Relaxed structures from a DFT study of SOCl2 adsorbed on TiN(111), with a full layer of NH in the places of the next N

They can include metastable forms and reference structures, such as a clean host or a free molecule. Learned potentials proposed many of the starting structures, and made any amorphous part.

A slab (Cl2H12N48O13STi48), relaxed in r2SCAN+rVV10 with the first 48 atoms held:
124
Lattice="10.3475 0 0 -5.1737 8.9612 0 0 0 31" pbc="T T F"
O 1.725 0 5
O 6.898 0 5
O -0.862 1.494 5
O 4.311 1.494 5
O 1.725 2.987 5
O 6.898 2.987 5
O -0.862 4.481 5
O 4.311 4.481 5
O -3.449 5.974 5
O 1.725 5.974 5
O -0.862 7.468 5
O 4.311 7.468 5
Ti 3.449 0 5.95
Ti 8.623 0 5.95
Ti 0.862 1.494 5.95
Ti 6.036 1.494 5.95
Ti -1.725 2.987 5.95
Ti 3.449 2.987 5.95
Ti 0.862 4.481 5.95
Ti 6.036 4.481 5.95
Ti -1.725 5.974 5.95
Ti 3.449 5.974 5.95
Ti -4.311 7.468 5.95
Ti 0.862 7.468 5.95
N 0 0 7.17
N 5.174 0 7.17
N 2.587 1.494 7.17
N 7.761 1.494 7.17
N 0 2.987 7.17
N 5.174 2.987 7.17
N -2.587 4.481 7.17
N 2.587 4.481 7.17
N 0 5.974 7.17
N 5.174 5.974 7.17
N -2.587 7.468 7.17
N 2.587 7.468 7.17
Ti 1.725 0 8.389
Ti 6.898 0 8.389
Ti -0.862 1.494 8.389
Ti 4.311 1.494 8.389
Ti 1.725 2.987 8.389
Ti 6.898 2.987 8.389
Ti -0.862 4.481 8.389
Ti 4.311 4.481 8.389
Ti -3.449 5.974 8.389
Ti 1.725 5.974 8.389
Ti -0.862 7.468 8.389
Ti 4.311 7.468 8.389
N 0.863 1.487 9.61
N 6.036 1.496 9.609
N -1.719 2.977 9.598
N 3.457 3.002 9.6
N 0.865 4.482 9.609
N 6.036 4.487 9.613
N -1.729 5.978 9.611
N 3.454 5.978 9.614
N -4.312 7.467 9.611
N 0.851 7.468 9.598
N -1.73 8.958 9.61
N 3.455 8.96 9.611
Ti 2.609 1.532 10.794
Ti 7.772 1.493 10.828
Ti -0.002 2.977 10.825
Ti 5.172 3.003 10.833
Ti -2.566 4.447 10.796
Ti 2.602 4.487 10.834
Ti -0.006 5.984 10.828
Ti 2.547 7.469 10.797
Ti -0.008 8.955 10.824
Ti 5.198 6.016 10.887
Ti -2.631 7.469 10.872
Ti -5.151 8.924 10.872
N 1.744 0.035 12.016
N 6.898 -0.001 12.043
N -0.859 1.489 12.038
N 4.31 1.497 12.042
N 1.728 2.987 12.042
N 6.9 2.992 12.048
N -0.863 4.48 12.043
N -3.429 5.941 12.023
N 1.728 5.979 12.048
N -0.868 7.469 12.037
N 4.272 7.468 12.023
N 4.317 4.49 12.054
Ti 3.41 0.003 13.237
Ti 0.884 1.461 13.237
Ti -1.767 5.984 13.235
Ti 3.478 8.929 13.236
Ti 6.043 1.49 13.302
Ti -1.716 2.98 13.308
Ti 3.458 3.003 13.318
Ti 0.855 4.486 13.303
Ti 6.06 4.528 13.26
Ti 3.478 6.019 13.26
Ti 0.851 7.472 13.307
N 5.171 0.004 14.332
N 2.591 1.502 14.33
N 7.762 1.491 14.334
N 0.005 2.987 14.332
N 5.178 2.99 14.339
N -2.58 4.479 14.338
N 2.587 4.486 14.339
N -0.003 5.974 14.333
N 2.582 7.473 14.338
N -0.056 0.1 14.468
N 5.132 5.902 14.515
N -2.473 7.468 14.466
Ti -4.279 7.523 15.086
H 10.006 0.584 15.34
H 2.546 1.425 15.343
H 7.792 1.423 15.349
H 0.03 2.899 15.347
H -0.08 5.971 15.349
H -1.911 7.459 15.34
H -0.092 8.939 15.347
H 5.24 2.94 15.351
H -2.55 4.498 15.354
H 2.513 4.515 15.351
H 4.843 5.401 15.357
H 2.58 7.506 15.354
O 5.902 7.237 16.944
S -3.654 8.593 17.33
Cl -0.374 1.08 17.422
Cl -1.451 7.646 17.409

A slab (Cl2H12N48O13STi48), relaxed in r2SCAN+rVV10 with the first 48 atoms held:
124
Lattice="10.3475 0 0 -5.1737 8.9612 0 0 0 31" pbc="T T F"
O 1.725 0 5
O 6.898 0 5
O -0.862 1.494 5
O 4.311 1.494 5
O 1.725 2.987 5
O 6.898 2.987 5
O -0.862 4.481 5
O 4.311 4.481 5
O -3.449 5.974 5
O 1.725 5.974 5
O -0.862 7.468 5
O 4.311 7.468 5
Ti 3.449 0 5.95
Ti 8.623 0 5.95
Ti 0.862 1.494 5.95
Ti 6.036 1.494 5.95
Ti -1.725 2.987 5.95
Ti 3.449 2.987 5.95
Ti 0.862 4.481 5.95
Ti 6.036 4.481 5.95
Ti -1.725 5.974 5.95
Ti 3.449 5.974 5.95
Ti -4.311 7.468 5.95
Ti 0.862 7.468 5.95
N 0 0 7.17
N 5.174 0 7.17
N 2.587 1.494 7.17
N 7.761 1.494 7.17
N 0 2.987 7.17
N 5.174 2.987 7.17
N -2.587 4.481 7.17
N 2.587 4.481 7.17
N 0 5.974 7.17
N 5.174 5.974 7.17
N -2.587 7.468 7.17
N 2.587 7.468 7.17
Ti 1.725 0 8.389
Ti 6.898 0 8.389
Ti -0.862 1.494 8.389
Ti 4.311 1.494 8.389
Ti 1.725 2.987 8.389
Ti 6.898 2.987 8.389
Ti -0.862 4.481 8.389
Ti 4.311 4.481 8.389
Ti -3.449 5.974 8.389
Ti 1.725 5.974 8.389
Ti -0.862 7.468 8.389
Ti 4.311 7.468 8.389
N 0.863 1.487 9.611
N 6.037 1.494 9.611
N -1.718 2.977 9.598
N 3.457 3.001 9.597
N 0.862 4.483 9.61
N 6.037 4.487 9.611
N -1.729 5.979 9.612
N 3.453 5.978 9.612
N -4.311 7.468 9.61
N 0.85 7.468 9.599
N -1.729 8.958 9.612
N 3.455 8.959 9.611
Ti 2.613 1.534 10.797
Ti 7.778 1.49 10.832
Ti -0.002 2.972 10.824
Ti 5.171 3.004 10.828
Ti -2.565 4.446 10.797
Ti 2.601 4.486 10.828
Ti -0.009 5.987 10.834
Ti 2.545 7.47 10.799
Ti -0.011 8.953 10.83
Ti 5.199 6.019 10.88
Ti -2.632 7.473 10.876
Ti -5.149 8.922 10.873
N 1.748 0.039 12.015
N -0.856 1.486 12.044
N 4.309 1.496 12.044
N 1.729 2.986 12.04
N 6.903 2.991 12.043
N -0.869 4.483 12.043
N 4.317 4.489 12.045
N -3.431 5.942 12.018
N 1.725 5.98 12.046
N 4.274 7.467 12.019
N 1.73 8.956 12.046
N -0.872 7.471 12.05
Ti 0.885 1.452 13.236
Ti 6.059 4.525 13.246
Ti 3.473 6.013 13.242
Ti 3.493 8.918 13.246
Ti 6.047 1.494 13.283
Ti -1.716 2.988 13.322
Ti 3.459 2.998 13.317
Ti 0.857 4.487 13.284
Ti -1.788 6 13.25
Ti 0.856 7.471 13.325
Ti -1.774 8.956 13.256
N 5.172 0.007 14.336
N 2.591 1.508 14.338
N 7.767 1.485 14.332
N 0.008 2.986 14.329
N 5.181 2.986 14.332
N -2.583 4.473 14.325
N 2.582 4.483 14.332
N -0.01 5.971 14.335
N 2.582 7.467 14.338
N -0.008 0.061 14.479
N 5.115 5.869 14.512
N -2.521 7.495 14.493
H 5.153 0.06 15.35
H -0.347 0.63 15.262
H 7.756 1.434 15.347
H 0.05 2.955 15.344
H 5.266 2.982 15.345
H 2.525 4.532 15.345
H -2.635 4.597 15.338
H 4.789 5.348 15.328
H -0.069 5.887 15.346
H -1.91 7.405 15.307
Ti 5.988 7.427 15.256
H 2.692 7.472 15.349
H 2.537 1.465 15.351
O 4.562 7.438 16.759
Cl -3.17 6.115 17.09
Cl -0.552 1.337 17.477
S -4.778 8.361 17.522

A slab (Cl2H12N48O13STi48), relaxed in r2SCAN+rVV10 with the first 48 atoms held:
124
Lattice="10.3475 0 0 -5.1737 8.9612 0 0 0 31" pbc="T T F"
O 1.725 0 5
O 6.898 0 5
O -0.862 1.494 5
O 4.311 1.494 5
O 1.725 2.987 5
O 6.898 2.987 5
O -0.862 4.481 5
O 4.311 4.481 5
O -3.449 5.974 5
O 1.725 5.974 5
O -0.862 7.468 5
O 4.311 7.468 5
Ti 3.449 0 5.95
Ti 8.623 0 5.95
Ti 0.862 1.494 5.95
Ti 6.036 1.494 5.95
Ti -1.725 2.987 5.95
Ti 3.449 2.987 5.95
Ti 0.862 4.481 5.95
Ti 6.036 4.481 5.95
Ti -1.725 5.974 5.95
Ti 3.449 5.974 5.95
Ti -4.311 7.468 5.95
Ti 0.862 7.468 5.95
N 0 0 7.17
N 5.174 0 7.17
N 2.587 1.494 7.17
N 7.761 1.494 7.17
N 0 2.987 7.17
N 5.174 2.987 7.17
N -2.587 4.481 7.17
N 2.587 4.481 7.17
N 0 5.974 7.17
N 5.174 5.974 7.17
N -2.587 7.468 7.17
N 2.587 7.468 7.17
Ti 1.725 0 8.389
Ti 6.898 0 8.389
Ti -0.862 1.494 8.389
Ti 4.311 1.494 8.389
Ti 1.725 2.987 8.389
Ti 6.898 2.987 8.389
Ti -0.862 4.481 8.389
Ti 4.311 4.481 8.389
Ti -3.449 5.974 8.389
Ti 1.725 5.974 8.389
Ti -0.862 7.468 8.389
Ti 4.311 7.468 8.389
N 3.45 0.007 9.611
N 8.623 0.002 9.611
N 0.867 1.498 9.612
N 6.032 1.498 9.612
N 3.45 2.99 9.61
N 8.61 2.987 9.6
N 0.868 4.479 9.611
N 6.03 4.478 9.612
N -1.725 5.974 9.61
N 3.45 5.968 9.611
N -4.304 7.481 9.598
N 0.869 7.457 9.598
Ti 0.017 0.007 10.83
Ti 7.75 1.505 10.833
Ti -0.043 2.989 10.799
Ti 7.751 4.471 10.83
Ti 0.013 5.972 10.831
Ti 5.197 6.016 10.797
Ti -2.589 7.485 10.825
Ti 2.583 7.454 10.827
Ti 0.024 8.926 10.796
Ti 2.613 1.541 10.877
Ti 5.128 2.988 10.876
Ti 2.61 4.444 10.876
N 1.73 0.01 12.044
N 6.895 0 12.046
N -0.858 1.502 12.045
N 4.336 1.456 12.014
N 1.686 2.992 12.018
N 6.888 2.987 12.05
N -0.862 4.478 12.047
N 4.328 4.515 12.019
N 1.729 5.969 12.046
N 6.891 5.975 12.041
N -0.859 7.472 12.041
N 4.316 7.467 12.043
Ti 3.472 0.051 13.239
Ti 0.902 1.546 13.248
Ti 0.889 4.451 13.241
Ti 5.974 4.467 13.249
Ti 3.471 5.938 13.244
Ti 8.628 0.01 13.283
Ti 5.984 1.51 13.256
Ti 8.616 2.997 13.325
Ti -1.725 5.978 13.284
Ti -4.306 7.477 13.326
Ti 0.873 7.466 13.313
N 0.007 0.012 14.331
N 7.757 1.492 14.336
N -0.006 2.99 14.337
N 7.749 4.488 14.335
N -0.005 5.975 14.332
N 5.178 5.986 14.326
N -2.582 7.473 14.329
N 2.594 7.473 14.333
N 0.002 8.952 14.338
N 2.576 1.44 14.478
N 5.234 2.968 14.491
N 2.53 4.592 14.515
H -0.006 0.05 15.347
H 2.24 0.866 15.259
H 7.738 1.427 15.35
H 0.108 2.974 15.348
Ti 3.398 3.035 15.261
H 5.845 3.054 15.306
H 7.691 4.563 15.348
H 2.2 5.11 15.332
H 5.126 5.849 15.338
H -0.059 5.912 15.345
H -2.544 7.49 15.345
H 2.679 7.463 15.345
H 5.126 0.022 15.352
O 1.957 3.034 16.757
Cl 4.592 4.327 17.091
Cl 1.97 0.172 17.467
S 2.945 2.095 17.524

A slab (Cl2H12N48O13STi48), relaxed in r2SCAN+rVV10 with the first 48 atoms held:
124
Lattice="10.3475 0 0 -5.1737 8.9612 0 0 0 31" pbc="T T F"
O 1.725 0 5
O 6.898 0 5
O -0.862 1.494 5
O 4.311 1.494 5
O 1.725 2.987 5
O 6.898 2.987 5
O -0.862 4.481 5
O 4.311 4.481 5
O -3.449 5.974 5
O 1.725 5.974 5
O -0.862 7.468 5
O 4.311 7.468 5
Ti 3.449 0 5.95
Ti 8.623 0 5.95
Ti 0.862 1.494 5.95
Ti 6.036 1.494 5.95
Ti -1.725 2.987 5.95
Ti 3.449 2.987 5.95
Ti 0.862 4.481 5.95
Ti 6.036 4.481 5.95
Ti -1.725 5.974 5.95
Ti 3.449 5.974 5.95
Ti -4.311 7.468 5.95
Ti 0.862 7.468 5.95
N 0 0 7.17
N 5.174 0 7.17
N 2.587 1.494 7.17
N 7.761 1.494 7.17
N 0 2.987 7.17
N 5.174 2.987 7.17
N -2.587 4.481 7.17
N 2.587 4.481 7.17
N 0 5.974 7.17
N 5.174 5.974 7.17
N -2.587 7.468 7.17
N 2.587 7.468 7.17
Ti 1.725 0 8.389
Ti 6.898 0 8.389
Ti -0.862 1.494 8.389
Ti 4.311 1.494 8.389
Ti 1.725 2.987 8.389
Ti 6.898 2.987 8.389
Ti -0.862 4.481 8.389
Ti 4.311 4.481 8.389
Ti -3.449 5.974 8.389
Ti 1.725 5.974 8.389
Ti -0.862 7.468 8.389
Ti 4.311 7.468 8.389
N 0.863 1.488 9.611
N 6.036 1.494 9.611
N -1.718 2.976 9.598
N 3.457 3.001 9.599
N 0.864 4.482 9.61
N 6.036 4.486 9.612
N -1.73 5.979 9.611
N 3.454 5.977 9.612
N -4.312 7.469 9.61
N 0.85 7.468 9.598
N -1.731 8.959 9.612
N 3.456 8.959 9.611
Ti 2.611 1.535 10.8
Ti 7.777 1.491 10.83
Ti -0.003 2.975 10.828
Ti 5.172 3.003 10.83
Ti -2.566 4.444 10.796
Ti 2.602 4.486 10.831
Ti -0.012 5.987 10.827
Ti 2.545 7.47 10.797
Ti -0.012 8.951 10.829
Ti 5.202 6.019 10.88
Ti -2.634 7.471 10.873
Ti -5.149 8.925 10.876
N 1.741 0.035 12.02
N -0.858 1.488 12.046
N 4.304 1.495 12.045
N 1.729 2.987 12.046
N 6.902 2.991 12.044
N -0.865 4.481 12.041
N 4.319 4.49 12.05
N -3.426 5.936 12.014
N 1.73 5.982 12.042
N -0.871 7.469 12.044
N 4.274 7.472 12.018
N 1.725 8.959 12.044
Ti 0.883 1.462 13.241
Ti -1.774 5.987 13.237
Ti 3.48 8.929 13.244
Ti -1.782 8.956 13.246
Ti 6.036 1.494 13.282
Ti -1.718 2.983 13.313
Ti 3.454 3.001 13.329
Ti 0.865 4.492 13.284
Ti 6.058 4.536 13.258
Ti 3.5 6.026 13.252
Ti 0.858 7.473 13.321
N 5.163 0.003 14.332
N 2.59 1.503 14.338
N 7.755 1.492 14.332
N 0.006 2.995 14.332
N 5.179 2.991 14.336
N -2.578 4.475 14.338
N 2.591 4.495 14.335
N -0.004 5.972 14.329
N 2.578 7.47 14.325
N -0.062 0.111 14.517
N 5.164 5.912 14.488
N -2.53 7.451 14.479
H 5.126 0.027 15.348
H -0.354 0.653 15.333
H 2.54 1.393 15.348
H 7.711 1.408 15.344
H 0.076 3.006 15.345
H 5.237 2.966 15.349
H 2.543 4.576 15.347
H 4.782 5.425 15.302
H -0.053 5.941 15.344
H 2.711 7.445 15.338
Ti -4.322 7.538 15.257
H -1.867 7.454 15.261
H -2.587 4.529 15.352
O -3.598 8.768 16.758
Cl 4.299 7.159 17.09
Cl -1.15 7.289 17.476
S -3.3 7.434 17.523

A slab (Cl2H12N48O13STi48), relaxed in rev-vdW-DF2 with the first 48 atoms held:
124
Lattice="10.362 0 0 -5.181 8.9737 0 0 0 31.0434" pbc="T T F"
O 1.727 0 5.007
O 6.908 0 5.007
O -0.863 1.496 5.007
O 4.317 1.496 5.007
O 1.727 2.991 5.007
O 6.908 2.991 5.007
O -0.863 4.487 5.007
O 4.317 4.487 5.007
O -3.454 5.982 5.007
O 1.727 5.982 5.007
O -0.863 7.479 5.007
O 4.317 7.479 5.007
Ti 3.454 0 5.958
Ti 8.635 0 5.958
Ti 0.863 1.496 5.958
Ti 6.045 1.496 5.958
Ti -1.727 2.991 5.958
Ti 3.454 2.991 5.958
Ti 0.863 4.487 5.958
Ti 6.045 4.487 5.958
Ti -1.727 5.982 5.958
Ti 3.454 5.982 5.958
Ti -4.317 7.479 5.958
Ti 0.863 7.479 5.958
N 0 0 7.18
N 5.181 0 7.18
N 2.591 1.496 7.18
N 7.772 1.496 7.18
N 0 2.991 7.18
N 5.181 2.991 7.18
N -2.591 4.487 7.18
N 2.591 4.487 7.18
N 0 5.982 7.18
N 5.181 5.982 7.18
N -2.591 7.479 7.18
N 2.591 7.479 7.18
Ti 1.727 0 8.401
Ti 6.908 0 8.401
Ti -0.863 1.496 8.401
Ti 4.317 1.496 8.401
Ti 1.727 2.991 8.401
Ti 6.908 2.991 8.401
Ti -0.863 4.487 8.401
Ti 4.317 4.487 8.401
Ti -3.454 5.982 8.401
Ti 1.727 5.982 8.401
Ti -0.863 7.479 8.401
Ti 4.317 7.479 8.401
N 0.864 1.489 9.623
N 6.045 1.499 9.622
N -1.721 2.982 9.611
N 3.462 3.006 9.613
N 0.866 4.488 9.622
N 6.045 4.493 9.627
N -1.731 5.987 9.624
N 3.46 5.986 9.627
N -4.318 7.478 9.624
N 0.852 7.478 9.611
N -1.733 8.971 9.623
N 3.46 8.972 9.624
Ti 2.612 1.533 10.811
Ti 7.781 1.496 10.843
Ti -0.001 2.983 10.84
Ti 5.18 3.007 10.849
Ti -2.57 4.455 10.814
Ti 2.605 4.494 10.849
Ti -0.004 5.991 10.843
Ti 2.553 7.48 10.814
Ti -0.007 8.969 10.839
Ti 5.204 6.022 10.899
Ti -2.631 7.479 10.885
Ti -5.159 8.939 10.885
N 1.744 0.029 12.036
N -3.437 5.955 12.044
N 4.285 7.479 12.044
N 6.909 -0.001 12.058
N -0.859 1.491 12.053
N 4.316 1.498 12.058
N 1.731 2.991 12.058
N 6.91 2.997 12.063
N -0.864 4.487 12.059
N 4.324 4.497 12.07
N 1.732 5.987 12.063
N -0.87 7.479 12.052
Ti 3.416 0.004 13.253
Ti 0.886 1.464 13.254
Ti 6.051 1.491 13.315
Ti -1.717 2.982 13.318
Ti 3.463 3.007 13.33
Ti 0.856 4.491 13.315
Ti 6.069 4.531 13.276
Ti -1.767 5.989 13.254
Ti 3.481 6.026 13.277
Ti 0.852 7.482 13.317
Ti 3.481 8.942 13.254
N 5.181 0.005 14.356
N 2.596 1.505 14.355
N 7.773 1.494 14.359
N 0.004 2.993 14.357
N 5.185 2.993 14.365
N -2.582 4.484 14.363
N 2.591 4.492 14.365
N -0.001 5.983 14.359
N 2.584 7.483 14.363
N -0.059 0.107 14.497
N 5.136 5.904 14.543
N -2.466 7.479 14.498
Ti -4.284 7.532 15.104
H 10.017 0.594 15.38
H 2.552 1.425 15.377
H 7.801 1.431 15.384
H 0.028 2.901 15.382
H 5.245 2.942 15.387
H -2.554 4.498 15.388
H 2.518 4.519 15.388
H 4.844 5.396 15.392
H -0.07 5.98 15.384
H -1.901 7.478 15.38
H 2.58 7.515 15.388
H -0.095 8.951 15.381
O 5.937 7.258 16.974
S -3.64 8.642 17.348
Cl -0.365 1.137 17.449
Cl -1.393 7.757 17.434

A slab (Cl2H12N48O13STi48), relaxed in vdW-DF2 with the first 48 atoms held:
124
Lattice="10.6041 0 0 -5.3021 9.1834 0 0 0 31.7688" pbc="T T F"
O 1.768 0 5.124
O 7.069 0 5.124
O -0.883 1.531 5.124
O 4.418 1.531 5.124
O 1.768 3.061 5.124
O 7.069 3.061 5.124
O -0.883 4.592 5.124
O 4.418 4.592 5.124
O -3.535 6.122 5.124
O 1.768 6.122 5.124
O -0.883 7.653 5.124
O 4.418 7.653 5.124
Ti 3.534 0 6.098
Ti 8.837 0 6.098
Ti 0.883 1.531 6.098
Ti 6.186 1.531 6.098
Ti -1.768 3.061 6.098
Ti 3.534 3.061 6.098
Ti 0.883 4.592 6.098
Ti 6.186 4.592 6.098
Ti -1.768 6.122 6.098
Ti 3.534 6.122 6.098
Ti -4.418 7.653 6.098
Ti 0.883 7.653 6.098
N 0 0 7.348
N 5.302 0 7.348
N 2.651 1.531 7.348
N 7.953 1.531 7.348
N 0 3.061 7.348
N 5.302 3.061 7.348
N -2.651 4.592 7.348
N 2.651 4.592 7.348
N 0 6.122 7.348
N 5.302 6.122 7.348
N -2.651 7.653 7.348
N 2.651 7.653 7.348
Ti 1.768 0 8.597
Ti 7.069 0 8.597
Ti -0.883 1.531 8.597
Ti 4.418 1.531 8.597
Ti 1.768 3.061 8.597
Ti 7.069 3.061 8.597
Ti -0.883 4.592 8.597
Ti 4.418 4.592 8.597
Ti -3.535 6.122 8.597
Ti 1.768 6.122 8.597
Ti -0.883 7.653 8.597
Ti 4.418 7.653 8.597
N 0.884 1.525 9.846
N 6.186 1.533 9.847
N -1.761 3.05 9.834
N 3.543 3.077 9.835
N 0.886 4.593 9.847
N 6.187 4.597 9.85
N -1.771 6.125 9.847
N 3.538 6.126 9.85
N 0.871 7.653 9.834
N 6.185 7.652 9.847
N -1.773 9.181 9.846
N 3.539 9.182 9.847
Ti 7.968 1.531 11.097
Ti 2.678 1.579 11.056
Ti -0.003 3.047 11.093
Ti 5.298 3.081 11.103
Ti -2.626 4.549 11.061
Ti 2.67 4.598 11.103
Ti -0.008 6.136 11.097
Ti 2.601 7.654 11.061
Ti -0.011 9.174 11.092
Ti 5.332 6.175 11.167
Ti -2.707 7.653 11.152
Ti -5.274 9.135 11.152
N 1.792 0.044 12.304
N -0.88 1.524 12.333
N 4.415 1.535 12.334
N 1.772 3.061 12.335
N 7.072 3.065 12.34
N -0.885 4.589 12.336
N 4.424 4.602 12.349
N -3.51 6.08 12.314
N 1.769 6.127 12.34
N -0.892 7.653 12.333
N 4.368 7.653 12.313
N 1.765 9.181 12.336
Ti 0.906 1.487 13.556
Ti 6.193 1.525 13.635
Ti 0.875 4.595 13.634
Ti 6.21 4.645 13.578
Ti -1.821 6.135 13.561
Ti 3.567 6.17 13.579
Ti 3.571 9.144 13.56
Ti -1.817 9.182 13.555
Ti -1.758 3.053 13.655
Ti 3.542 3.074 13.666
Ti 0.871 7.658 13.655
N 5.302 0.004 14.667
N 2.655 1.539 14.665
N 7.954 1.531 14.672
N 0.003 3.063 14.667
N 5.304 3.062 14.678
N -2.644 4.587 14.676
N 2.65 4.594 14.678
N -0.001 6.123 14.672
N 2.642 7.657 14.676
N 10.551 0.086 14.827
N -2.552 7.651 14.828
N 5.268 6.064 14.869
Ti -4.392 7.7 15.488
H -0.33 0.59 15.689
H 2.615 1.466 15.684
H 7.977 1.468 15.692
H 0.04 2.979 15.687
H 5.366 3.028 15.697
H -2.623 4.604 15.696
H 2.59 4.631 15.697
H 4.982 5.568 15.722
H -0.065 6.112 15.692
H -1.978 7.667 15.691
H 2.647 7.685 15.696
H -0.094 9.178 15.687
O 6.134 7.563 17.377
Cl -0.319 1.331 17.846
Cl -1.342 8.075 17.843
S -3.67 8.969 17.8

A slab (Cl2H12N48O13STi48), relaxed in rev-vdW-DF2 with the first 48 atoms held:
124
Lattice="10.362 0 0 -5.181 8.9737 0 0 0 31.0434" pbc="T T F"
O 1.727 0 5.007
O 6.908 0 5.007
O -0.863 1.496 5.007
O 4.317 1.496 5.007
O 1.727 2.991 5.007
O 6.908 2.991 5.007
O -0.863 4.487 5.007
O 4.317 4.487 5.007
O -3.454 5.982 5.007
O 1.727 5.982 5.007
O -0.863 7.479 5.007
O 4.317 7.479 5.007
Ti 3.454 0 5.958
Ti 8.635 0 5.958
Ti 0.863 1.496 5.958
Ti 6.045 1.496 5.958
Ti -1.727 2.991 5.958
Ti 3.454 2.991 5.958
Ti 0.863 4.487 5.958
Ti 6.045 4.487 5.958
Ti -1.727 5.982 5.958
Ti 3.454 5.982 5.958
Ti -4.317 7.479 5.958
Ti 0.863 7.479 5.958
N 0 0 7.18
N 5.181 0 7.18
N 2.591 1.496 7.18
N 7.772 1.496 7.18
N 0 2.991 7.18
N 5.181 2.991 7.18
N -2.591 4.487 7.18
N 2.591 4.487 7.18
N 0 5.982 7.18
N 5.181 5.982 7.18
N -2.591 7.479 7.18
N 2.591 7.479 7.18
Ti 1.727 0 8.401
Ti 6.908 0 8.401
Ti -0.863 1.496 8.401
Ti 4.317 1.496 8.401
Ti 1.727 2.991 8.401
Ti 6.908 2.991 8.401
Ti -0.863 4.487 8.401
Ti 4.317 4.487 8.401
Ti -3.454 5.982 8.401
Ti 1.727 5.982 8.401
Ti -0.863 7.479 8.401
Ti 4.317 7.479 8.401
N 0.864 1.49 9.624
N 6.045 1.497 9.624
N -1.72 2.981 9.611
N 3.462 3.005 9.612
N 0.865 4.489 9.623
N 6.044 4.492 9.625
N -1.732 5.987 9.624
N 3.459 5.986 9.625
N -4.318 7.48 9.623
N 0.851 7.479 9.611
N -1.733 8.972 9.625
N 3.461 8.972 9.624
Ti 2.613 1.536 10.817
Ti 7.785 1.494 10.845
Ti -0.002 2.982 10.843
Ti 5.18 3.006 10.846
Ti -2.57 4.452 10.813
Ti 2.604 4.492 10.847
Ti -0.01 5.994 10.842
Ti 2.551 7.481 10.814
Ti -0.011 8.966 10.844
Ti 5.207 6.024 10.892
Ti -2.634 7.482 10.886
Ti -5.158 8.941 10.888
N 1.74 0.029 12.041
N -3.435 5.951 12.035
N 4.286 7.483 12.039
N -0.859 1.49 12.06
N 4.309 1.497 12.061
N 1.731 2.991 12.062
N 6.911 2.997 12.061
N -0.867 4.488 12.057
N 4.324 4.497 12.065
N 1.733 5.991 12.058
N -0.873 7.48 12.059
N 1.728 8.972 12.06
Ti 0.884 1.466 13.256
Ti 6.043 1.496 13.296
Ti -1.721 2.986 13.325
Ti 3.458 3.006 13.341
Ti 0.865 4.498 13.298
Ti 6.065 4.539 13.274
Ti -1.773 5.992 13.252
Ti 3.5 6.033 13.266
Ti 0.858 7.483 13.332
Ti 3.481 8.942 13.261
Ti -1.781 8.971 13.262
N 5.172 0.004 14.358
N 2.594 1.507 14.363
N 7.765 1.496 14.359
N 0.004 3 14.358
N 5.185 2.994 14.362
N -2.582 4.481 14.363
N 2.592 4.5 14.361
N -0.003 5.981 14.355
N 2.581 7.481 14.352
N 10.291 0.119 14.543
N 5.163 5.914 14.515
N -2.52 7.464 14.51
H 4.781 5.427 15.339
Ti -4.323 7.547 15.263
H -1.858 7.46 15.306
H 5.133 0.021 15.383
H -0.354 0.673 15.364
H 2.54 1.393 15.382
H 7.722 1.415 15.38
H 0.074 3.011 15.381
H 5.241 2.969 15.386
H -2.588 4.535 15.386
H 2.546 4.579 15.383
H -0.052 5.957 15.38
H 2.712 7.455 15.374
O -3.648 8.81 16.782
Cl 4.314 7.13 17.141
Cl -1.159 7.322 17.517
S -3.359 7.457 17.539
